Relaxed crystal structures

ThFeC (P42/mmc), relaxed in PBEsol:
{"group": "P4_2/mmc", "cell": {"a": 3.673, "c": 7.285}, "sites": [["Th", "2e", 0, 0, 0.25], ["Fe", "2b", 0.5, 0.5, 0], ["C", "2c", 0, 0.5, 0]]}

SrFeC (P21/c), relaxed in r2SCAN:
{"group": "P2_1/c", "cell": {"a": 6.278, "b": 5.799, "c": 6.683, "beta": 122.29}, "sites": [["Sr", "4e", 0.1726, 0.0819, 0.365], ["Fe", "4e", 0.4182, 0.6088, 0.6008], ["C", "4e", 0.3712, 0.6728, 0.2966]]}

MoMnC (Pna21), relaxed in r2SCAN:
{"group": "Pna2_1", "cell": {"a": 5.146, "b": 5.81, "c": 4.683}, "sites": [["Mo", "4a", 0.0825, 0.3701, 0.25], ["Mn", "4a", 0.9258, 0.1316, 0.7593], ["C", "4a", 0.2545, 0.6187, 0.0053]]}

LuCoC (P4/mmm), relaxed in r2SCAN:
{"group": "P4/mmm", "cell": {"a": 3.44, "c": 3.617}, "sites": [["Lu", "1a", 0, 0, 0], ["Co", "1d", 0.5, 0.5, 0.5], ["C", "1c", 0.5, 0.5, 0]]}

LuCoC (P21/c), relaxed in r2SCAN:
{"group": "P2_1/c", "cell": {"a": 5.359, "b": 5.3, "c": 6.319, "beta": 118.53}, "sites": [["Lu", "4e", 0.1847, -0.0832, 0.3116], ["Co", "4e", 0.6235, 0.5821, 0.6956], ["C", "4e", 0.6621, 0.6894, 0.4324]]}

LuCoC (P21/c), relaxed in PBEsol:
{"group": "P2_1/c", "cell": {"a": 5.602, "b": 5.232, "c": 6.398, "beta": 125.07}, "sites": [["Lu", "4e", 0.186, -0.0993, 0.2895], ["Co", "4e", 0.6327, 0.5931, 0.7073], ["C", "4e", 0.6594, 0.6771, 0.4372]]}
